Relaxed point defects in GaBe2Ge2N5 (P21)

Each is one defect in a periodic cell, named by the atoms that it adds and removes. Nearby atoms may have rearranged, and its site needn't be the most stable one. Unless it was free, the lattice is the bulk crystal's, which may come from another functional.

B in place of one Ge atom (BBe32Ga16Ge31N80, charge -1), loosely relaxed in r2SCAN:
160
Lattice="6.0032 -9.8132 0.0142 6.0032 9.8132 0.0142 -1.4649 0 13.066" pbc="T T T"
Ga 2.989 -4.908 0.907
Ga 6.016 -4.902 0.91
Ga 0.013 0.011 0.895
Ga 8.991 0.005 0.919
Ga 3.043 0.093 0.946
Ga 5.969 0.094 0.95
Ga 3.05 4.83 0.945
Ga 5.956 4.842 0.947
N 6.068 -7.879 0.979
N 2.932 -2.992 0.967
N 6.046 -2.984 0.985
N 8.942 -3.023 0.989
N 8.919 1.926 0.975
N 6.038 6.802 0.992
N 3.129 2.002 1.08
N 5.867 2.004 1.092
Be 1.505 -2.435 1.82
Be 7.5 -2.435 1.835
N 1.516 -0.696 1.818
N 7.486 -0.697 1.836
Be 1.591 2.484 1.845
Be 7.433 2.479 1.849
N 7.504 4.201 1.849
Ge 4.478 -7.351 1.857
N 7.497 -5.611 1.851
N 4.502 -5.493 1.917
Ge 4.475 -2.444 1.861
N 4.504 -0.61 1.927
N 10.505 -0.587 1.929
B 4.484 2.489 1.861
N 4.504 4.099 1.93
Ge 4.474 7.363 1.861
N 4.439 1.856 3.366
N 1.546 -3.021 3.521
N 7.539 -3.016 3.536
Ge 1.515 -0.007 3.536
Be 4.491 0.053 3.511
N 1.537 1.876 3.518
N 7.552 1.884 3.532
Be 4.495 4.816 3.531
Be 4.496 -4.919 3.574
Ge 7.516 -4.905 3.555
N 4.436 -3.137 3.593
Ge 7.52 0.003 3.552
Be 10.5 -0.014 3.584
N 10.441 1.772 3.602
Ge 7.517 4.9 3.555
N 4.435 6.652 3.579
Be 3.048 2.445 4.301
Ge 5.923 2.442 4.333
Ge 5.977 -7.367 4.418
N 3.065 -5.58 4.367
Be 3.021 -2.456 4.392
Be 9.02 -2.471 4.405
Ge 5.965 -2.444 4.419
N 3.071 -0.66 4.355
N 9.069 -0.678 4.378
N -0.048 -0.581 4.431
N 5.951 -0.554 4.438
Be 9.013 2.443 4.404
N 3.056 4.235 4.361
N 5.962 4.334 4.446
Ge 5.967 7.338 4.416
N 5.957 -5.478 4.451
Ge 3.048 -4.912 6.1
Be 6.003 -4.92 6.127
N 3.06 -3.019 6.087
N 9.063 -3.019 6.1
Be 0 -0.015 6.111
Ge 3.055 0.002 6.089
Be 5.994 0 6.113
Ge 9.052 -0.003 6.112
N 5.934 1.783 6.11
N 3.071 1.89 6.052
N 9.061 1.887 6.102
Ge 3.051 4.901 6.091
Be 6.001 4.885 6.117
N 5.956 -8.038 6.157
N 5.951 -3.125 6.157
N 5.952 6.681 6.159
N 4.586 -5.581 6.934
N 4.585 -0.675 6.93
N 10.589 -0.675 6.947
Be 4.536 2.441 6.937
N 4.584 4.232 6.928
Be 4.539 -7.372 6.962
N 7.482 -5.473 7.001
Ge 1.486 -2.455 6.972
Be 4.536 -2.464 6.961
Ge 7.488 -2.454 6.985
N 1.48 -0.564 6.986
N 7.476 -0.563 7
Ge 1.499 2.448 6.96
Ge 7.466 2.448 6.96
N 7.477 4.34 7.002
Be 4.537 7.347 6.96
N 4.58 -3.021 8.645
N 4.579 1.889 8.634
N 4.581 6.793 8.644
N 4.585 -7.927 8.651
Ge 4.568 -4.911 8.671
Be 7.523 -4.916 8.693
N 1.472 -3.123 8.711
N 7.474 -3.122 8.723
Be 1.522 -0.003 8.679
Ge 4.565 0.001 8.665
Be 7.516 -0.004 8.692
Ge 10.573 -0.003 8.685
N 1.48 1.784 8.703
N 7.463 1.786 8.713
Ge 4.565 4.902 8.664
Be 7.518 4.897 8.693
Be 6.06 -7.364 9.531
N 6.105 -5.58 9.504
Ge 3.019 -2.453 9.54
Be 6.043 -2.459 9.525
N 0.103 -0.67 9.493
N 6.098 -0.671 9.507
Be 6.031 2.448 9.527
Ge 3.022 2.454 9.545
Ge 9.015 2.452 9.541
N 6.099 4.234 9.503
Be 6.045 7.354 9.525
N 2.993 -5.473 9.558
Ge 9.021 -2.455 9.551
N 2.994 -0.566 9.561
N 8.996 -0.567 9.569
N 2.994 4.341 9.556
Ge 6.07 -4.895 11.241
N 6.034 -3.032 11.177
Ge 0.07 0.022 11.231
Ge 6.053 0.02 11.243
N 3.042 1.753 11.248
N 0.069 1.881 11.189
N 6.011 1.88 11.198
Ge 6.057 4.919 11.24
N 3.037 6.655 11.246
N 6.042 6.782 11.177
Be 3.035 -4.878 11.257
N 3.038 -3.147 11.255
Be 3.037 0.035 11.266
Be 9.038 0.017 11.268
N 9.041 1.747 11.256
Be 3.036 4.925 11.259
N 4.492 -5.428 12.109
N 1.607 -0.509 12.14
N 4.492 -0.502 12.137
N 7.605 -0.535 12.129
N 1.607 4.38 12.119
N 4.492 4.387 12.115
N 7.609 4.378 12.126
N 4.495 9.285 12.112
Ga 4.541 -7.352 12.18
Ga 7.541 -2.465 12.203
Ga 1.539 -2.43 12.19
Ga 4.533 -2.425 12.201
Ga 7.536 2.457 12.184
Ga 4.531 7.353 12.198
Ga 1.584 2.454 12.26
Ga 4.496 2.458 12.267

B in place of one Ge atom (BBe32Ga16Ge31N80, charge +1), loosely relaxed in r2SCAN:
160
Lattice="6.0032 -9.8132 0.0142 6.0032 9.8132 0.0142 -1.4649 0 13.066" pbc="T T T"
Ga 2.993 -4.895 0.896
Ga 6.016 -4.887 0.897
Ga 0.01 -0.004 0.891
Ga 3.082 0.003 0.925
Ga 5.928 0.004 0.926
Ga 8.998 -0.006 0.919
N 3.727 1.869 0.855
N 5.271 1.869 0.855
Ga 3.046 4.833 0.948
N 6.067 -7.88 0.992
N 2.928 -2.989 0.969
N 6.049 -2.98 0.984
N 8.939 -3.028 1
N 8.938 1.929 0.998
Ga 5.962 4.84 0.954
N 6.042 6.795 1.004
Be 1.51 -2.431 1.822
Be 7.493 -2.431 1.836
N 1.533 -0.659 1.811
N 7.471 -0.661 1.827
Ge 4.491 -7.338 1.877
N 7.494 -5.637 1.861
N 4.505 -5.486 1.919
Ge 4.475 -2.482 1.884
N 10.507 -0.588 1.932
N 7.513 4.176 1.867
Ge 4.475 7.359 1.874
Be 7.231 -7.244 2.027
N 4.505 -0.656 1.959
B 4.477 2.597 2.025
N 4.503 4.135 1.981
Be 7.815 2.577 2.057
N 4.44 1.888 3.401
N 1.544 -3.005 3.519
N 7.534 -3.005 3.531
Ge 1.513 -0.005 3.546
Be 4.49 0.044 3.529
N 1.519 1.89 3.51
N 7.548 1.885 3.537
Be 4.495 -4.913 3.593
Ge 7.519 -4.888 3.579
N 4.434 -3.146 3.614
Ge 7.516 -0.005 3.561
Be 10.498 -0.016 3.591
N 10.438 1.778 3.613
Be 4.494 4.862 3.573
Ge 7.516 4.927 3.584
N 4.434 6.665 3.594
Be 3.038 2.471 4.339
N 3.062 -5.578 4.376
Be 3.022 -2.451 4.406
Be 9.02 -2.462 4.418
Ge 5.96 -2.44 4.433
N 9.065 -0.67 4.378
N -0.048 -0.571 4.43
N 3.07 -0.645 4.358
N 5.95 -0.545 4.442
Ge 5.933 2.471 4.369
N 3.053 4.249 4.375
Ge 5.964 7.35 4.43
Ge 5.953 -7.355 4.46
N 5.955 -5.472 4.456
Be 9.03 2.454 4.451
N 5.964 4.354 4.46
N 3.065 1.895 6.049
Ge 3.048 -4.904 6.117
Be 6.002 -4.907 6.143
N 3.058 -3.014 6.091
N 9.06 -3.01 6.105
Be -0.001 -0.017 6.122
Ge 3.052 0.005 6.099
Be 5.997 0.003 6.121
Ge 9.05 -0.003 6.122
N 5.944 1.788 6.112
N 9.061 1.888 6.114
Ge 3.049 4.915 6.11
Be 6.003 4.9 6.137
N 5.948 -8.04 6.17
N 5.953 -3.12 6.164
N 5.952 6.689 6.166
N 4.587 -5.581 6.939
N 4.587 -0.673 6.925
N 10.588 -0.671 6.95
Be 4.543 2.447 6.933
N 4.585 4.237 6.932
Be 4.534 -7.368 6.981
N 7.479 -5.467 7.005
Ge 1.485 -2.453 6.981
Be 4.536 -2.461 6.966
Ge 7.487 -2.448 6.996
N 1.476 -0.563 6.984
N 7.474 -0.557 7.004
Ge 1.493 2.458 6.955
Ge 7.471 2.454 6.98
N 7.477 4.343 7.01
Be 4.535 7.354 6.967
N 4.584 -3.024 8.648
N 4.596 1.885 8.61
N 4.582 6.799 8.649
N 4.585 -7.928 8.664
Ge 4.57 -4.912 8.676
Be 7.523 -4.909 8.696
N 1.469 -3.127 8.715
N 7.475 -3.122 8.73
Be 1.52 -0.007 8.672
Ge 4.569 -0.005 8.66
Be 7.519 -0.004 8.698
Ge 10.571 -0.004 8.69
N 1.469 1.783 8.684
N 7.465 1.784 8.727
Ge 4.57 4.912 8.667
Be 7.52 4.898 8.699
Be 6.058 -7.364 9.52
N 6.108 -5.584 9.511
Ge 3.019 -2.46 9.532
Be 6.045 -2.46 9.523
N 0.103 -0.671 9.494
N 6.1 -0.672 9.509
N 2.995 -0.576 9.546
Be 6.034 2.449 9.518
Ge 3.026 2.459 9.47
N 6.097 4.229 9.511
Be 6.044 7.355 9.523
N 2.994 -5.476 9.565
Ge 9.021 -2.453 9.554
N 8.996 -0.566 9.58
Ge 9.016 2.451 9.551
N 2.998 4.344 9.554
N 3.043 1.734 11.146
Ge 6.069 -4.889 11.236
N 6.041 -3.033 11.181
Ge 0.068 0.006 11.228
Be 3.036 0.02 11.221
Ge 6.057 0.006 11.241
N 0.067 1.869 11.204
N 6.015 1.87 11.215
Ge 6.061 4.925 11.236
N 6.038 6.781 11.181
Be 3.036 -4.882 11.252
N 3.038 -3.157 11.25
Be 9.039 0.015 11.271
N 9.04 1.747 11.276
Be 3.037 4.933 11.252
N 3.038 6.651 11.253
N 4.496 -5.429 12.113
N 1.615 -0.52 12.126
N 4.485 -0.514 12.122
N 7.606 -0.534 12.139
Ga 1.623 2.469 12.13
Ga 4.457 2.476 12.135
N 1.607 4.374 12.13
N 4.494 4.383 12.13
N 7.606 4.377 12.132
N 4.496 9.285 12.12
Ga 4.542 -7.343 12.173
Ga 7.546 -2.466 12.206
Ga 1.543 -2.446 12.177
Ga 4.529 -2.441 12.185
Ga 7.536 2.465 12.184
Ga 4.529 7.35 12.201

B in place of one Ge atom (BBe32Ga16Ge31N80, atomic moments summing to 0.8 μB), loosely relaxed in r2SCAN:
160
Lattice="6.0032 -9.8132 0.0142 6.0032 9.8132 0.0142 -1.4649 0 13.066" pbc="T T T"
Ga 3.01 -4.909 0.922
Ga 6.014 -4.896 0.916
Ga 0.009 0.018 0.903
Ga 2.993 0.005 0.926
Ga 6.012 0.005 0.919
Ga 9.012 0.019 0.94
Ga 3 4.918 0.923
Ga 6.015 4.926 0.917
N 6.062 -7.878 0.982
N 2.934 -2.98 0.972
N 6.048 -2.973 0.979
N 8.946 -2.974 0.984
N 2.931 1.927 0.988
N 6.056 1.93 0.98
N 8.986 1.936 1.026
N 6.049 6.852 0.986
N 7.506 -5.614 1.844
Be 1.507 -2.414 1.845
N 7.506 4.2 1.848
N 4.518 -5.489 1.932
Ge 4.481 -2.452 1.878
Be 7.509 -2.447 1.85
N 1.494 -0.684 1.861
N 7.508 -0.714 1.851
N 4.506 -0.591 1.926
Be 1.475 2.488 1.873
Ge 4.485 2.469 1.87
Be 7.532 2.477 1.851
N 4.511 4.325 1.922
Ge 4.481 7.389 1.88
Ge 4.544 -7.351 1.961
N 10.515 -0.564 1.955
N 7.533 -3.075 3.544
N 1.545 -3.032 3.523
N 7.568 1.88 3.538
Be 4.521 -4.987 3.608
Ge 7.469 -4.996 3.594
N 4.443 -3.155 3.605
Be 4.483 -0.01 3.577
Ge 7.525 -0.004 3.563
Be 10.548 0.047 3.635
Ge 1.466 0.073 3.575
N 4.428 1.773 3.594
N 1.369 1.953 3.626
Be 4.491 4.894 3.577
Ge 7.525 4.895 3.565
N 4.44 6.673 3.595
N 4.638 -7.97 3.711
B 5.989 -7.371 4.425
N 3.065 -5.586 4.375
Be 3.011 -2.456 4.391
Ge 5.978 -2.47 4.424
Be 9.022 -2.479 4.409
N 3.041 -0.655 4.357
N 9.074 -0.672 4.378
N -0.053 -0.597 4.44
Ge 5.98 2.441 4.424
Be 9.119 2.447 4.438
Be 2.973 2.457 4.402
N 3.07 4.225 4.366
Ge 5.977 7.348 4.426
N 5.958 -5.709 4.45
N 5.959 -0.578 4.45
N 5.961 4.329 4.451
N 5.954 -7.967 5.941
Be 5.993 -4.987 6.101
Ge 3.046 -4.905 6.102
N 3.055 -3.013 6.088
N 9.066 -3.024 6.104
Be -0.017 0.047 6.058
Ge 3.049 0.001 6.095
Be 6.002 -0.017 6.131
Ge 9.048 -0.009 6.114
N 3.068 1.886 6.085
N 9.06 1.877 6.105
Ge 3.05 4.897 6.098
Be 6.003 4.893 6.133
N 5.95 -3.161 6.152
N 5.956 1.771 6.161
N 5.954 6.676 6.163
Be 4.566 -7.371 6.861
N 4.579 -5.585 6.925
N 4.586 -0.682 6.928
N 10.595 -0.666 6.934
Ge 1.443 2.444 6.882
N 4.589 4.227 6.931
N 7.48 -5.477 6.992
Be 4.537 -2.472 6.951
Ge 7.484 -2.473 6.981
Ge 1.48 -2.442 6.97
N 1.468 -0.55 6.978
N 7.476 -0.579 7.004
Be 4.537 2.442 6.953
Ge 7.494 2.448 6.985
N 7.48 4.338 7.006
Be 4.542 7.353 6.953
N 4.599 -7.929 8.608
N 4.583 -3.023 8.641
N 4.583 1.883 8.643
N 4.584 6.791 8.642
Ge 4.571 -4.912 8.658
Be 7.52 -4.918 8.686
N 1.474 -3.122 8.707
N 7.477 -3.13 8.724
Be 1.512 0.005 8.661
Ge 4.568 -0.005 8.663
Be 7.523 -0.01 8.693
Ge 10.577 -0.003 8.669
N 1.457 1.786 8.656
N 7.481 1.778 8.724
Ge 4.568 4.902 8.665
Be 7.523 4.901 8.692
Be 6.052 -7.367 9.489
N 6.106 -5.583 9.495
Ge 3.019 -2.453 9.529
Be 6.048 -2.461 9.514
Ge 9.025 -2.456 9.544
N 0.103 -0.677 9.482
N 6.105 -0.676 9.502
Ge 3.002 2.449 9.506
Be 6.054 2.447 9.522
Ge 9.039 2.449 9.531
N 6.106 4.23 9.501
Be 6.049 7.353 9.516
N 3 -5.477 9.555
N 2.993 -0.565 9.554
N 9.003 -0.568 9.569
N 2.993 4.337 9.552
N 0.042 1.873 11.144
Ge 6.069 -4.892 11.227
N 3.04 -3.157 11.244
N 6.044 -3.033 11.171
Ge 0.065 0.015 11.211
Ge 6.069 0.018 11.232
N 3.033 1.754 11.233
N 6.057 1.877 11.185
Ge 6.07 4.919 11.233
N 3.041 6.656 11.245
N 6.044 6.778 11.173
Be 3.039 -4.884 11.254
Be 3.034 0.028 11.253
Be 9.044 0.026 11.268
N 9.055 1.75 11.252
Be 3.035 4.929 11.255
N 4.5 -5.427 12.111
N 1.605 -0.524 12.123
N 4.497 -0.518 12.113
N 7.613 -0.521 12.138
N 1.606 4.38 12.122
N 4.498 4.388 12.115
N 7.615 4.378 12.136
N 4.5 9.295 12.113
Ga 4.542 -7.351 12.186
Ga 1.545 -2.449 12.18
Ga 4.535 -2.444 12.18
Ga 7.548 -2.446 12.193
Ga 1.537 2.456 12.184
Ga 4.534 2.462 12.177
Ga 7.57 2.454 12.217
Ga 4.536 7.371 12.183
